Relaxed structures: BeCe2As2Te

Hydrostatic pressure was applied to BeCe2As2Te. The atoms and the lattice relaxed at each pressure.

BeCe2As2Te (P-6m2), at 1.5 GPa, spin-polarized, relaxed in PBEsol:
{"group": "P-6m2", "cell": {"a": 4.412, "c": 10.594}, "sites": [["As", "2i", "2/3", "1/3", 0.3065], ["Be", "1f", "2/3", "1/3", 0.5], ["Ce", "2h", "1/3", "2/3", 0.1873], ["Te", "1a", 0, 0, 0]]}

BeCe2As2Te (P-6m2), at 3 GPa, spin-polarized, relaxed in PBEsol:
{"group": "P-6m2", "cell": {"a": 4.351, "c": 10.574}, "sites": [["As", "2i", "2/3", "1/3", 0.3073], ["Be", "1f", "2/3", "1/3", 0.5], ["Ce", "2h", "1/3", "2/3", 0.1863], ["Te", "1a", 0, 0, 0]]}

BeCe2As2Te (P-6m2), at 4.5 GPa, spin-polarized, relaxed in PBEsol:
{"group": "P-6m2", "cell": {"a": 4.292, "c": 10.579}, "sites": [["As", "2i", "2/3", "1/3", 0.3085], ["Be", "1f", "2/3", "1/3", 0.5], ["Ce", "2h", "1/3", "2/3", 0.1854], ["Te", "1a", 0, 0, 0]]}

BeCe2As2Te (P-6m2), at 6 GPa, spin-polarized, relaxed in PBEsol:
{"group": "P-6m2", "cell": {"a": 4.232, "c": 10.604}, "sites": [["As", "2i", "2/3", "1/3", 0.3099], ["Be", "1f", "2/3", "1/3", 0.5], ["Ce", "2h", "1/3", "2/3", 0.1846], ["Te", "1a", 0, 0, 0]]}
